Relaxed crystal structures

Sm2ErGa2 (P4/mbm), relaxed in r2SCAN:
{"group": "P4/mbm", "cell": {"a": 7.674, "c": 4.414}, "sites": [["Sm", "4g", 0.1754, 0.6754, 0], ["Er", "2b", 0, 0, 0.5], ["Ga", "4h", 0.3814, 0.8814, 0.5]]}

Th2MgGe2 (P4/mbm), relaxed in r2SCAN:
{"group": "P4/mbm", "cell": {"a": 7.403, "c": 4.445}, "sites": [["Th", "4g", 0.1762, 0.6762, 0], ["Mg", "2b", 0, 0, 0.5], ["Ge", "4h", 0.3726, 0.8726, 0.5]]}

Th2ScGa2 (P4/mbm), relaxed in r2SCAN:
{"group": "P4/mbm", "cell": {"a": 7.567, "c": 4.437}, "sites": [["Th", "4g", 0.174, 0.674, 0], ["Sc", "2b", 0, 0, 0.5], ["Ga", "4h", 0.376, 0.876, 0.5]]}

Th2MgGa2 (P4/mbm), relaxed in r2SCAN:
{"group": "P4/mbm", "cell": {"a": 7.564, "c": 4.395}, "sites": [["Th", "4g", 0.1766, 0.6766, 0], ["Mg", "2b", 0, 0, 0.5], ["Ga", "4h", 0.3784, 0.8784, 0.5]]}

Tb2MgGa2 (P4/mbm), relaxed in r2SCAN:
{"group": "P4/mbm", "cell": {"a": 7.396, "c": 4.278}, "sites": [["Tb", "4g", 0.1735, 0.6735, 0], ["Mg", "2b", 0, 0, 0.5], ["Ga", "4h", 0.3766, 0.8766, 0.5]]}

Tb2MgGe2 (P4/mbm), relaxed in PBEsol:
{"group": "P4/mbm", "cell": {"a": 7.209, "c": 4.205}, "sites": [["Tb", "4g", 0.1773, 0.6773, 0], ["Mg", "2b", 0, 0, 0.5], ["Ge", "4h", 0.3769, 0.8769, 0.5]]}
